Relaxed crystal structures

Fe5F12 (Cmmm), relaxed in r2SCAN+U:
{"group": "Cmmm", "cell": {"a": 6.919, "b": 6.793, "c": 9.225}, "sites": [["Fe", "4k", 0, 0, 0.3216], ["Fe", "4l", 0, 0.5, 0.1628], ["Fe", "2c", 0.5, 0, 0.5], ["F", "4g", 0.3199, 0, 0], ["F", "8o", 0.3057, 0, 0.3242], ["F", "8n", 0, 0.2229, 0.183], ["F", "4j", 0, 0.2009, 0.5]]}

FeF2 (C2/m), relaxed in r2SCAN+U:
{"group": "C2/m", "cell": {"a": 24.16, "b": 3.324, "c": 4.704, "beta": 92.25}, "sites": [["Fe", "2a", 0, 0, 0], ["Fe", "4i", 0.0974, 0.5, 0.5198], ["Fe", "4i", 0.1943, 0, 0.0387], ["F", "4i", 0.1549, 0.5, 0.8362], ["F", "4i", 0.1373, 0, 0.3337], ["F", "4i", 0.2398, 0.5, 0.2126], ["F", "4i", 0.0395, 0.5, 0.2039], ["F", "4i", 0.0578, 0, 0.7074]]}

Fe3F8 (P-1), relaxed in r2SCAN+U:
{"group": "P-1", "cell": {"a": 5.595, "b": 4.817, "c": 5.714, "alpha": 87.75, "beta": 68.17, "gamma": 89.09}, "sites": [["Fe", "1f", 0.5, 0, 0.5], ["Fe", "1g", 0, 0.5, 0.5], ["Fe", "1e", 0.5, 0.5, 0], ["F", "2i", 0.1318, 0.3463, 0.1794], ["F", "2i", 0.6733, 0.2733, 0.637], ["F", "2i", 0.8104, 0.7789, 0.3823], ["F", "2i", 0.6099, 0.2061, 0.1875]]}
